Relaxed structures from a DFT study of O on C's site at the Si core of the basal 30° Shockley partial in SiC (P63mc)

They can include metastable forms and reference structures, such as a clean host or a free molecule. Learned potentials proposed many of the starting structures, and made any amorphous part.

The defect in the dipole's cell (C447OSi448, charge +1, net moment 1 μB), relaxed in r2SCAN:
896
Lattice="19.1785 -20.1684 -0.681 18.2296 20.1684 0.7312 0 0 12.3107" pbc="T T T"
Si 11.868 0.264 0.043
C 24.488 -2.818 0.14
Si 20.815 -2.198 0.121
C 15.394 -0.33 0.081
C 17.27 -17.958 0.195
Si 20.835 -17.332 0.199
C 20.898 -5.354 0.237
Si 19.103 -4.729 0.224
C 19.053 -2.834 0.151
Si 15.489 -2.219 0.188
Si 26.246 -2.156 0.245
C 15.552 -15.436 0.285
C 20.887 -15.442 0.252
Si 19.114 -14.809 0.262
C 19.141 -12.914 0.291
C 24.502 -12.926 0.318
Si 15.585 -12.289 0.323
Si 20.925 -12.29 0.293
C 15.593 -10.405 0.323
C 20.933 -10.397 0.304
Si 17.369 -9.773 0.301
Si 22.714 -9.764 0.327
C 17.362 -7.88 0.282
C 22.708 -7.859 0.32
Si 15.582 -7.262 0.296
Si 20.917 -7.245 0.283
C 15.562 -5.376 0.267
Si 13.781 -4.756 0.308
Si 24.477 -4.713 0.274
C 13.741 -2.863 0.272
Si 10.249 -2.318 0.335
C 13.805 -12.906 0.361
C 10.258 -10.392 0.423
C 26.289 -10.403 0.392
Si 12.037 -9.775 0.372
C 12.033 -7.893 0.353
Si 10.253 -7.286 0.414
Si 26.289 -7.236 0.414
C 10.25 -5.414 0.419
C 26.29 -5.313 0.394
Si 28.074 -9.778 0.462
C 28.073 -7.863 0.493
Si 8.479 -4.785 0.494
C 8.486 -2.906 0.535
C 31.692 -5.363 0.617
Si 29.929 -4.723 0.586
Si 8.667 0.247 0.592
C 3.22 -2.845 0.67
C 29.999 -2.825 0.674
Si 4.999 -2.221 0.652
Si 31.798 -2.195 0.728
C 5.073 -0.327 0.75
Si 3.326 0.313 0.78
Si 35.425 0.321 0.845
C 31.888 -0.302 0.85
Si 30.154 0.337 0.93
C 3.425 2.203 0.877
Si 7.05 2.787 0.94
C 8.848 2.115 0.99
C 30.202 2.232 1.024
Si 33.741 2.845 0.964
C 7.09 4.686 0.999
Si 5.303 5.337 0.968
Si 7.112 7.858 1.046
Si 28.482 2.969 1.134
Si 10.698 5.295 1.124
Si 32.018 5.373 1.066
C 10.691 7.211 1.128
C 28.491 4.822 1.154
Si 26.711 5.42 1.229
C 26.709 7.296 1.224
Si 12.474 7.848 1.21
Si 28.488 7.905 1.166
C 12.468 9.75 1.223
Si 24.927 10.4 1.223
C 24.929 12.28 1.22
C 25.008 2.234 1.289
C 12.497 4.683 1.258
C 23.186 4.747 1.31
Si 16.077 5.348 1.325
Si 21.405 5.371 1.334
C 16.053 7.245 1.284
C 21.386 7.262 1.304
Si 17.829 7.875 1.302
Si 23.155 7.897 1.278
C 17.82 9.764 1.293
C 23.15 9.776 1.262
Si 14.254 10.384 1.267
Si 19.599 10.398 1.291
C 14.261 12.285 1.29
C 19.606 12.291 1.3
Si 12.485 12.91 1.262
Si 17.831 12.913 1.312
Si 23.16 12.909 1.268
C 17.856 14.803 1.345
C 23.175 14.792 1.301
Si 16.088 15.436 1.349
Si 21.412 15.431 1.339
Si 25.088 0.332 1.407
C 14.34 2.189 1.417
C 19.706 2.215 1.415
Si 12.523 2.785 1.351
Si 17.916 2.837 1.418
Si 23.226 2.86 1.353
C 17.866 4.725 1.352
C 16.135 17.332 1.412
Si 17.927 17.963 1.424
C 23.355 -0.308 1.497
Si 19.804 0.321 1.519
C 18.004 19.859 1.501
C 18.058 -0.322 1.564
Si 14.45 0.298 1.594
C 19.931 -17.959 1.724
Si 18.168 -17.329 1.743
C 16.393 -2.847 1.726
C 21.747 -2.825 1.674
Si 18.148 -2.21 1.676
Si 23.52 -2.187 1.666
C 12.662 -0.352 1.69
C 18.215 -15.44 1.795
Si 16.447 -14.806 1.824
Si 21.792 -14.816 1.8
C 21.819 -12.916 1.83
Si 18.252 -12.291 1.835
C 18.26 -10.402 1.839
Si 20.038 -9.769 1.839
C 14.695 -7.882 1.844
C 20.031 -7.872 1.823
Si 18.246 -7.254 1.814
C 18.226 -5.366 1.775
C 23.588 -5.336 1.817
Si 16.44 -4.74 1.788
Si 21.783 -4.721 1.768
C 27.22 -2.724 1.846
Si 12.827 -2.235 1.803
C 16.471 -12.914 1.854
Si 12.924 -12.276 1.91
Si 23.606 -12.296 1.854
C 12.928 -10.399 1.903
C 23.61 -10.396 1.873
Si 14.702 -9.772 1.864
Si 25.393 -9.767 1.924
C 25.389 -7.852 1.936
Si 12.913 -7.267 1.88
Si 23.597 -7.235 1.865
C 12.894 -5.38 1.863
Si 11.113 -4.758 1.941
Si 27.204 -4.665 1.942
C 11.066 -2.832 1.948
Si 9.365 -9.774 1.97
C 9.363 -7.899 1.959
Si 7.59 -7.276 2.019
C 7.598 -5.401 2.044
Si 28.973 -7.236 2.052
C 28.985 -5.325 2.076
Si 5.839 -4.75 2.105
Si 7.665 -2.259 2.117
Si 32.597 -4.729 2.182
C 5.876 -2.856 2.165
Si 2.35 -2.208 2.22
Si 29.071 -2.161 2.188
C 7.826 -0.367 2.195
C 32.654 -2.831 2.259
Si 34.448 -2.202 2.285
C 2.42 -0.314 2.297
Si 0.669 0.319 2.322
Si 6.025 0.287 2.279
Si 27.638 0.549 2.346
C 34.526 -0.307 2.375
Si 32.772 0.331 2.415
C 6.125 2.175 2.447
Si 4.344 2.82 2.433
C 29.276 -0.297 2.466
C 32.846 2.218 2.499
C 4.394 4.714 2.491
Si 9.78 2.726 2.62
Si 31.095 2.86 2.567
C 9.791 4.646 2.627
C 31.125 4.747 2.611
Si 8.001 5.308 2.563
C 8.008 7.222 2.59
C 27.622 2.365 2.695
Si 29.371 5.419 2.686
C 29.377 7.294 2.696
Si 9.794 7.845 2.659
C 9.789 9.752 2.689
Si 25.853 2.915 2.805
C 25.828 4.787 2.783
Si 13.395 5.327 2.799
Si 24.054 5.397 2.833
C 13.376 7.229 2.763
C 18.722 7.254 2.847
C 24.044 7.281 2.813
Si 15.156 7.863 2.812
Si 20.494 7.884 2.841
Si 25.818 7.905 2.769
C 15.146 9.756 2.811
C 20.487 9.77 2.827
C 25.816 9.777 2.753
Si 11.573 10.385 2.754
Si 16.929 10.392 2.831
Si 22.263 10.403 2.806
C 11.575 12.295 2.784
C 16.936 12.289 2.846
C 22.269 12.29 2.81
Si 15.16 12.91 2.839
Si 20.498 12.914 2.84
C 11.607 2.135 2.894
C 22.359 2.226 2.909
Si 15.238 2.823 2.944
Si 20.576 2.847 2.938
C 15.191 4.713 2.864
C 20.528 4.735 2.884
Si 18.745 5.36 2.884
C 15.187 14.803 2.874
C 20.518 14.801 2.873
Si 18.753 15.435 2.894
C 26.055 -0.253 2.971
Si 22.447 0.333 3.021
C 17.036 2.205 2.966
C 18.796 17.329 2.953
C 15.402 -0.335 3.124
C 20.701 -0.313 3.073
Si 17.146 0.31 3.077
C 19.054 -2.834 3.226
C 24.454 -2.79 3.246
Si 20.817 -2.199 3.195
C 17.27 -17.957 3.274
Si 20.837 -17.333 3.275
C 20.888 -15.442 3.329
Si 19.114 -14.81 3.339
C 15.563 -5.377 3.341
C 20.898 -5.354 3.314
Si 19.103 -4.73 3.301
C 13.741 -2.868 3.328
Si 15.488 -2.223 3.251
Si 26.237 -2.115 3.295
Si 11.79 0.254 3.292
C 15.552 -15.436 3.363
C 13.806 -12.906 3.438
C 19.141 -12.914 3.369
C 24.5 -12.923 3.395
Si 15.585 -12.289 3.4
Si 20.925 -12.291 3.37
C 15.593 -10.405 3.398
C 20.932 -10.398 3.381
Si 12.037 -9.775 3.448
Si 17.369 -9.773 3.378
Si 22.713 -9.765 3.405
C 12.034 -7.893 3.43
C 17.362 -7.88 3.358
C 22.707 -7.862 3.398
Si 15.582 -7.262 3.373
Si 20.917 -7.246 3.361
Si 13.782 -4.759 3.38
Si 24.481 -4.693 3.357
C 10.257 -10.39 3.501
C 26.289 -10.404 3.471
Si 28.072 -9.774 3.538
Si 10.253 -7.287 3.482
Si 26.288 -7.218 3.485
C 10.248 -5.416 3.489
C 26.286 -5.302 3.456
C 28.069 -7.858 3.569
Si 8.477 -4.791 3.583
C 8.474 -2.917 3.646
Si 10.228 -2.317 3.596
C 31.678 -5.354 3.692
Si 29.904 -4.705 3.653
C 3.22 -2.844 3.742
C 29.945 -2.808 3.727
Si 5 -2.221 3.722
Si 31.76 -2.188 3.798
C 5.082 -0.326 3.794
Si 3.33 0.312 3.838
Si 8.593 0.262 3.841
C 31.863 -0.295 3.943
Si 35.427 0.322 3.925
Si 30.108 0.354 4.015
C 3.428 2.202 3.952
Si 7.036 2.802 4.025
Si 33.741 2.846 4.043
Si 5.3 5.342 4.046
C 8.812 2.139 4.086
C 30.205 2.239 4.109
C 7.082 4.696 4.079
Si 32.019 5.374 4.145
Si 7.111 7.858 4.124
C 10.217 -0.507 4.158
Si 28.475 2.932 4.219
C 28.486 4.804 4.235
Si 10.7 5.295 4.199
C 10.691 7.211 4.205
Si 28.487 7.908 4.244
C 12.503 4.687 4.33
Si 26.712 5.419 4.305
C 26.71 7.296 4.3
Si 12.474 7.849 4.287
C 12.467 9.751 4.301
C 23.15 9.777 4.339
Si 14.252 10.386 4.344
Si 24.927 10.401 4.3
C 24.93 12.282 4.297
Si 12.478 12.917 4.338
Si 23.16 12.909 4.344
C 24.996 2.265 4.368
Si 12.537 2.795 4.423
Si 23.22 2.87 4.427
C 17.863 4.725 4.43
C 23.181 4.755 4.387
Si 16.075 5.347 4.403
Si 21.402 5.375 4.41
C 16.052 7.244 4.362
C 21.384 7.265 4.382
Si 17.828 7.875 4.38
Si 23.153 7.898 4.354
C 17.819 9.764 4.371
Si 19.598 10.398 4.369
C 14.257 12.288 4.367
C 19.606 12.292 4.379
Si 17.832 12.913 4.39
C 17.857 14.803 4.425
C 23.175 14.792 4.374
Si 16.089 15.436 4.429
Si 21.412 15.431 4.415
Si 25.104 0.378 4.471
C 14.357 2.191 4.489
C 19.702 2.215 4.491
Si 17.912 2.835 4.495
C 16.14 17.331 4.494
Si 17.929 17.963 4.505
C 18.038 -0.321 4.641
C 23.358 -0.287 4.563
Si 19.79 0.321 4.595
C 18.005 19.859 4.581
Si 18.137 -2.209 4.75
Si 23.496 -2.17 4.738
C 12.847 -0.367 4.747
Si 14.535 0.297 4.656
C 19.934 -17.96 4.802
Si 18.169 -17.33 4.821
Si 21.781 -4.716 4.845
C 16.38 -2.843 4.801
C 21.73 -2.819 4.754
C 18.215 -15.44 4.874
Si 16.446 -14.806 4.903
Si 21.79 -14.811 4.879
C 16.47 -12.913 4.932
C 21.818 -12.913 4.909
Si 18.251 -12.29 4.913
Si 23.606 -12.294 4.933
C 18.26 -10.402 4.917
Si 14.707 -9.778 4.942
Si 20.038 -9.769 4.916
C 14.706 -7.895 4.921
C 20.03 -7.872 4.901
Si 18.245 -7.254 4.891
Si 23.597 -7.231 4.941
C 12.928 -5.419 4.941
C 18.222 -5.365 4.851
C 23.583 -5.334 4.892
Si 16.434 -4.738 4.865
C 27.199 -2.729 4.902
Si 12.873 -2.262 4.877
Si 12.924 -12.274 4.987
C 12.929 -10.398 4.981
C 23.611 -10.395 4.951
Si 9.366 -9.77 5.049
Si 25.394 -9.76 5.001
C 9.366 -7.891 5.037
C 25.39 -7.845 5.012
Si 12.93 -7.287 4.958
Si 11.154 -4.838 5.015
Si 27.191 -4.657 5.003
C 11.167 -3.009 5.018
Si 7.589 -7.277 5.099
Si 28.968 -7.228 5.126
C 7.591 -5.405 5.124
C 28.974 -5.321 5.15
Si 5.83 -4.756 5.184
C 5.844 -2.869 5.245
Si 7.602 -2.251 5.199
Si 29.023 -2.146 5.247
Si 32.588 -4.726 5.254
C 32.637 -2.83 5.327
Si 2.357 -2.209 5.299
C 7.614 -0.357 5.296
Si 34.437 -2.201 5.358
C 2.438 -0.313 5.374
C 34.527 -0.307 5.449
Si 0.677 0.318 5.399
Si 5.929 0.303 5.37
C 29.163 -0.263 5.52
Si 32.776 0.331 5.481
C 6.101 2.189 5.527
Si 4.334 2.832 5.513
C 32.847 2.219 5.577
Si 31.097 2.864 5.641
C 4.388 4.722 5.569
Si 8.003 5.31 5.64
Si 9.8 2.739 5.687
C 9.797 4.653 5.705
C 31.125 4.75 5.689
C 8.008 7.224 5.669
Si 9.794 7.846 5.736
C 27.588 2.38 5.765
Si 29.371 5.424 5.756
C 13.375 7.228 5.842
C 29.377 7.297 5.771
Si 25.818 7.907 5.846
C 9.788 9.755 5.766
C 25.817 9.78 5.831
Si 11.572 10.389 5.831
C 10.244 -0.516 5.898
Si 25.833 2.945 5.875
C 15.189 4.712 5.945
C 25.821 4.807 5.861
Si 13.393 5.324 5.88
Si 24.048 5.407 5.91
C 18.721 7.255 5.925
C 24.041 7.288 5.891
Si 15.155 7.863 5.89
Si 20.493 7.886 5.919
C 15.145 9.757 5.888
C 20.487 9.771 5.905
Si 16.928 10.392 5.908
Si 22.264 10.404 5.884
C 11.571 12.299 5.861
C 16.934 12.29 5.924
C 22.27 12.292 5.887
Si 15.157 12.912 5.916
Si 20.498 12.915 5.918
C 25.94 -0.27 6.019
C 11.638 2.154 5.953
C 17.035 2.206 6.048
C 22.352 2.235 5.986
Si 15.234 2.822 6.025
Si 20.572 2.851 6.014
C 20.525 4.738 5.961
Si 18.744 5.362 5.961
C 15.181 14.805 5.951
C 20.52 14.802 5.951
Si 18.754 15.436 5.972
C 18.8 17.331 6.033
C 20.695 -0.31 6.144
Si 22.437 0.344 6.084
Si 27.588 0.564 6.122
C 15.394 -0.331 6.235
Si 11.868 0.264 6.199
Si 17.143 0.311 6.176
C 19.039 -2.835 6.299
C 24.42 -2.794 6.318
Si 15.489 -2.219 6.341
Si 20.795 -2.197 6.264
Si 26.189 -2.12 6.33
C 17.269 -17.958 6.352
Si 20.836 -17.332 6.355
C 15.551 -15.436 6.442
C 20.887 -15.441 6.408
Si 19.114 -14.809 6.417
C 19.141 -12.913 6.447
Si 20.926 -12.289 6.449
C 17.362 -7.88 6.437
Si 20.917 -7.245 6.438
C 15.563 -5.376 6.422
C 20.896 -5.354 6.391
Si 19.101 -4.729 6.377
Si 24.469 -4.692 6.432
C 13.742 -2.863 6.427
C 13.805 -12.906 6.517
C 24.502 -12.924 6.473
Si 15.584 -12.289 6.479
C 15.593 -10.405 6.479
C 20.933 -10.397 6.459
C 26.288 -10.397 6.55
Si 12.037 -9.774 6.528
Si 17.369 -9.773 6.456
Si 22.714 -9.762 6.482
C 12.034 -7.893 6.508
C 22.708 -7.859 6.476
Si 15.582 -7.261 6.451
C 26.28 -5.29 6.537
Si 13.781 -4.756 6.463
Si 10.25 -2.318 6.49
C 10.258 -10.391 6.578
Si 28.072 -9.769 6.615
C 28.067 -7.853 6.646
Si 10.253 -7.285 6.57
Si 26.287 -7.206 6.561
C 10.25 -5.414 6.574
Si 8.479 -4.785 6.65
Si 29.897 -4.698 6.717
C 8.486 -2.906 6.69
Si 8.667 0.247 6.747
C 31.672 -5.351 6.767
C 3.221 -2.845 6.826
C 29.928 -2.8 6.793
Si 4.999 -2.221 6.808
Si 31.748 -2.19 6.865
C 5.073 -0.327 6.906
Si 3.326 0.313 6.936
C 31.875 -0.298 7.003
Si 35.422 0.321 7
C 3.425 2.203 7.032
Si 30.137 0.345 7.071
C 8.848 2.115 7.145
Si 7.051 2.787 7.096
Si 33.74 2.845 7.12
Si 5.304 5.338 7.123
C 30.197 2.241 7.18
C 7.09 4.686 7.155
Si 32.017 5.373 7.223
Si 7.112 7.861 7.202
Si 28.477 2.979 7.285
C 28.489 4.83 7.309
Si 10.698 5.295 7.28
C 10.691 7.212 7.284
Si 28.488 7.906 7.322
C 24.982 2.286 7.436
C 12.497 4.683 7.414
Si 26.708 5.426 7.384
C 16.053 7.245 7.439
C 26.708 7.3 7.379
Si 12.474 7.851 7.365
Si 23.153 7.899 7.433
C 12.466 9.753 7.378
C 17.819 9.765 7.448
C 23.15 9.777 7.417
Si 14.251 10.388 7.421
Si 19.598 10.399 7.447
Si 24.927 10.4 7.379
C 14.254 12.29 7.445
C 24.93 12.281 7.376
Si 12.475 12.921 7.414
Si 23.16 12.909 7.424
Si 25.033 0.405 7.53
Si 12.524 2.785 7.507
Si 23.21 2.883 7.504
C 17.865 4.726 7.508
C 23.175 4.763 7.465
Si 16.076 5.349 7.48
Si 21.399 5.379 7.488
C 21.382 7.268 7.459
Si 17.828 7.876 7.458
C 19.605 12.292 7.456
Si 17.83 12.914 7.467
C 17.854 14.804 7.501
C 23.175 14.792 7.457
Si 16.084 15.437 7.504
Si 21.412 15.431 7.495
C 23.32 -0.286 7.645
C 14.341 2.189 7.573
C 19.705 2.217 7.57
Si 17.915 2.838 7.573
C 16.13 17.333 7.57
Si 17.924 17.964 7.581
C 18.057 -0.322 7.72
Si 14.451 0.298 7.75
Si 19.801 0.323 7.674
C 18.002 19.859 7.657
C 21.694 -2.821 7.821
Si 18.145 -2.21 7.831
Si 23.443 -2.171 7.79
C 12.663 -0.352 7.846
C 19.931 -17.959 7.88
Si 18.168 -17.329 7.898
C 18.225 -5.364 7.93
Si 16.439 -4.739 7.943
Si 21.774 -4.715 7.922
C 16.391 -2.847 7.881
C 18.215 -15.44 7.951
Si 16.446 -14.806 7.98
Si 21.793 -14.814 7.955
C 16.471 -12.914 8.009
C 21.82 -12.914 7.986
Si 18.252 -12.29 7.99
Si 23.608 -12.292 8.009
C 18.26 -10.402 7.994
C 23.613 -10.39 8.029
Si 14.702 -9.772 8.02
Si 20.038 -9.768 7.994
C 14.695 -7.882 7.999
C 20.031 -7.871 7.979
Si 12.913 -7.266 8.035
Si 18.246 -7.253 7.969
Si 23.595 -7.227 8.02
C 12.895 -5.38 8.019
C 23.583 -5.332 7.974
C 27.188 -2.705 7.967
Si 12.828 -2.235 7.959
Si 12.924 -12.276 8.066
C 12.928 -10.399 8.059
Si 9.365 -9.774 8.126
Si 25.397 -9.754 8.081
C 9.363 -7.899 8.114
C 25.394 -7.827 8.096
Si 11.114 -4.758 8.096
Si 27.191 -4.632 8.077
C 11.067 -2.832 8.104
Si 7.59 -7.276 8.175
Si 28.967 -7.224 8.2
C 7.598 -5.401 8.199
C 28.971 -5.312 8.225
Si 5.84 -4.75 8.261
Si 32.583 -4.726 8.328
C 5.876 -2.856 8.32
Si 7.665 -2.259 8.272
Si 29.024 -2.147 8.325
C 32.62 -2.828 8.405
Si 2.35 -2.208 8.375
Si 34.431 -2.201 8.436
C 7.826 -0.367 8.351
Si 6.026 0.287 8.434
C 2.42 -0.313 8.453
C 34.519 -0.307 8.529
Si 0.668 0.319 8.477
Si 27.621 0.566 8.471
C 29.255 -0.291 8.619
Si 32.762 0.329 8.564
C 6.125 2.175 8.602
Si 4.344 2.82 8.588
C 4.395 4.715 8.646
C 32.842 2.216 8.655
Si 31.09 2.857 8.722
Si 8.001 5.309 8.718
C 8.008 7.224 8.745
C 27.613 2.376 8.845
Si 9.781 2.726 8.775
C 9.791 4.646 8.783
C 31.122 4.745 8.769
Si 29.369 5.419 8.843
Si 9.793 7.848 8.813
C 9.788 9.757 8.843
C 25.824 4.795 8.941
C 13.376 7.23 8.918
C 29.376 7.295 8.853
Si 25.817 7.906 8.925
C 25.816 9.778 8.91
Si 11.571 10.39 8.908
C 11.569 12.302 8.938
C 11.607 2.135 9.049
Si 25.843 2.925 8.958
C 15.191 4.713 9.02
C 20.526 4.738 9.04
Si 13.395 5.327 8.954
Si 18.744 5.362 9.04
Si 24.051 5.402 8.989
C 18.721 7.255 9.003
C 24.042 7.284 8.969
Si 15.156 7.864 8.967
Si 20.493 7.886 8.997
C 15.145 9.758 8.965
C 20.487 9.771 8.983
Si 16.928 10.393 8.986
Si 22.263 10.403 8.962
C 16.933 12.291 9.001
C 22.269 12.291 8.965
Si 15.156 12.913 8.992
Si 20.497 12.915 8.995
C 15.178 14.807 9.028
C 20.518 14.801 9.028
Si 18.752 15.435 9.049
C 25.993 -0.163 9.055
C 17.037 2.206 9.122
C 22.356 2.235 9.068
Si 15.238 2.823 9.1
Si 20.573 2.851 9.095
C 18.796 17.329 9.108
Si 26.04 -1.997 9.24
C 20.697 -0.309 9.234
Si 17.147 0.311 9.235
Si 22.438 0.343 9.178
C 24.352 -2.782 9.347
C 15.403 -0.335 9.281
C 17.269 -17.958 9.428
Si 20.837 -17.333 9.43
C 19.046 -2.833 9.387
Si 15.49 -2.223 9.408
Si 20.805 -2.195 9.354
Si 11.791 0.254 9.447
C 15.552 -15.436 9.518
C 20.888 -15.441 9.484
Si 19.114 -14.809 9.494
C 19.141 -12.913 9.524
Si 20.926 -12.29 9.526
C 20.933 -10.397 9.537
Si 17.369 -9.773 9.533
C 17.362 -7.88 9.513
Si 15.582 -7.262 9.528
Si 20.916 -7.244 9.516
C 15.563 -5.376 9.497
C 20.896 -5.351 9.472
Si 13.782 -4.758 9.536
Si 19.101 -4.728 9.458
Si 24.466 -4.672 9.507
C 13.742 -2.867 9.484
C 13.806 -12.906 9.594
C 24.5 -12.921 9.551
Si 15.585 -12.289 9.555
C 15.593 -10.405 9.553
C 26.29 -10.4 9.626
Si 12.037 -9.775 9.604
Si 22.713 -9.763 9.56
C 12.034 -7.893 9.586
C 22.706 -7.86 9.553
Si 10.253 -7.287 9.638
Si 26.293 -7.199 9.65
C 10.248 -5.416 9.645
C 26.304 -5.228 9.645
C 10.257 -10.39 9.657
Si 28.072 -9.771 9.692
C 28.071 -7.849 9.725
Si 8.477 -4.791 9.738
C 31.673 -5.352 9.846
Si 29.898 -4.716 9.794
C 8.474 -2.917 9.801
Si 10.229 -2.317 9.751
C 3.221 -2.844 9.896
C 29.892 -2.816 9.893
Si 5.001 -2.221 9.877
C 5.082 -0.326 9.949
Si 31.751 -2.187 9.953
Si 3.33 0.312 9.993
Si 8.593 0.262 9.996
C 31.855 -0.298 10.097
Si 35.425 0.321 10.077
C 3.428 2.203 10.107
Si 30.097 0.343 10.162
C 8.812 2.139 10.241
Si 7.036 2.803 10.18
Si 33.74 2.845 10.196
C 7.082 4.696 10.234
Si 5.3 5.343 10.201
C 10.217 -0.507 10.313
C 30.197 2.228 10.268
Si 32.018 5.372 10.3
Si 7.112 7.859 10.279
Si 28.471 2.927 10.371
C 28.485 4.799 10.392
Si 10.7 5.295 10.353
C 10.691 7.212 10.359
Si 12.475 7.849 10.441
Si 28.487 7.907 10.4
C 24.998 2.264 10.53
C 12.503 4.688 10.485
C 23.182 4.755 10.543
Si 26.711 5.416 10.462
C 16.052 7.244 10.517
C 21.384 7.265 10.537
C 26.709 7.294 10.457
Si 17.828 7.875 10.536
Si 23.154 7.898 10.511
C 12.467 9.751 10.454
C 17.819 9.764 10.526
C 23.15 9.777 10.495
Si 14.252 10.386 10.499
Si 19.598 10.399 10.525
Si 24.927 10.401 10.456
C 14.256 12.289 10.522
C 19.605 12.292 10.534
C 24.93 12.282 10.453
Si 12.478 12.917 10.491
Si 17.831 12.914 10.545
Si 23.16 12.909 10.499
C 23.175 14.792 10.529
Si 25.11 0.376 10.618
C 14.357 2.191 10.645
C 19.703 2.216 10.65
Si 12.537 2.795 10.578
Si 23.222 2.87 10.587
C 17.864 4.725 10.586
Si 16.075 5.347 10.558
Si 21.403 5.375 10.566
C 17.855 14.804 10.579
Si 16.086 15.436 10.581
Si 21.412 15.431 10.57
C 16.133 17.332 10.643
C 23.367 -0.286 10.722
Si 17.913 2.835 10.652
Si 17.926 17.964 10.657
C 18.003 19.859 10.735
C 18.041 -0.32 10.801
Si 14.535 0.297 10.812
Si 19.793 0.322 10.756
C 21.733 -2.818 10.915
Si 18.14 -2.208 10.912
Si 23.496 -2.166 10.888
C 12.847 -0.367 10.902
C 19.934 -17.96 10.957
Si 18.169 -17.33 10.975
C 18.216 -15.44 11.028
Si 21.79 -14.811 11.034
Si 18.244 -7.253 11.047
C 18.222 -5.364 11.009
C 23.585 -5.331 11.046
Si 16.435 -4.738 11.022
Si 21.779 -4.715 11.003
C 16.382 -2.843 10.961
Si 12.873 -2.262 11.033
Si 16.447 -14.806 11.057
C 16.47 -12.913 11.087
C 21.818 -12.912 11.064
Si 12.924 -12.275 11.142
Si 18.252 -12.29 11.068
Si 23.606 -12.294 11.088
C 12.929 -10.398 11.136
C 18.26 -10.402 11.072
C 23.611 -10.393 11.106
Si 14.707 -9.778 11.097
Si 20.038 -9.769 11.072
C 14.706 -7.895 11.077
C 20.03 -7.871 11.056
Si 12.93 -7.287 11.113
Si 23.595 -7.231 11.094
C 12.928 -5.419 11.096
Si 9.366 -9.771 11.204
Si 25.395 -9.762 11.154
C 9.365 -7.891 11.193
C 25.391 -7.841 11.167
Si 11.154 -4.838 11.17
Si 27.242 -4.757 11.224
C 11.167 -3.009 11.173
Si 7.589 -7.277 11.254
Si 28.982 -7.253 11.285
C 7.59 -5.405 11.279
C 29.003 -5.341 11.315
Si 5.83 -4.756 11.339
Si 32.593 -4.73 11.407
C 5.844 -2.869 11.4
Si 7.602 -2.251 11.354
O 27.48 -2.954 11.494
C 32.64 -2.832 11.478
Si 2.357 -2.209 11.453
Si 29.155 -2.181 11.486
Si 34.442 -2.202 11.509
C 7.614 -0.357 11.451
C 2.438 -0.313 11.529
Si 5.929 0.303 11.525
C 34.528 -0.308 11.603
Si 0.677 0.318 11.553
Si 32.777 0.33 11.634
C 29.163 -0.308 11.685
C 6.101 2.189 11.682
C 32.847 2.217 11.731
Si 4.334 2.832 11.668
C 4.388 4.722 11.724
Si 9.799 2.739 11.842
Si 31.096 2.86 11.795
C 31.125 4.746 11.844
Si 8.003 5.309 11.794
C 8.009 7.223 11.823
C 27.596 2.358 11.921
C 9.797 4.653 11.859
Si 29.371 5.42 11.911
C 29.377 7.294 11.927
Si 9.794 7.845 11.89
C 9.79 9.755 11.92
Si 25.841 2.927 12.037
C 25.825 4.793 12.021
Si 13.393 5.324 12.035
C 13.375 7.227 11.997
C 24.043 7.282 12.047
Si 15.155 7.862 12.045
Si 25.818 7.905 12.002
C 15.146 9.756 12.043
C 25.817 9.779 11.987
Si 11.576 10.383 11.986
Si 22.264 10.403 12.039
C 11.58 12.292 12.017
C 22.27 12.292 12.043
C 10.244 -0.516 12.053
C 25.993 -0.337 12.146
C 11.637 2.154 12.109
C 22.36 2.228 12.146
C 15.189 4.712 12.101
C 20.529 4.735 12.117
Si 18.746 5.36 12.117
Si 24.052 5.4 12.067
C 18.722 7.254 12.08
Si 20.495 7.884 12.075
C 20.487 9.77 12.061
Si 16.928 10.392 12.063
C 16.935 12.289 12.079
Si 15.159 12.91 12.071
Si 20.498 12.915 12.073
C 15.183 14.804 12.105
C 20.52 14.802 12.106
Si 18.754 15.436 12.126
Si 22.456 0.336 12.249
C 17.034 2.206 12.204
Si 15.234 2.822 12.181
Si 20.577 2.848 12.172
C 18.799 17.331 12.185
C 20.709 -0.311 12.306
Si 17.143 0.312 12.333
Si 27.603 0.546 12.294
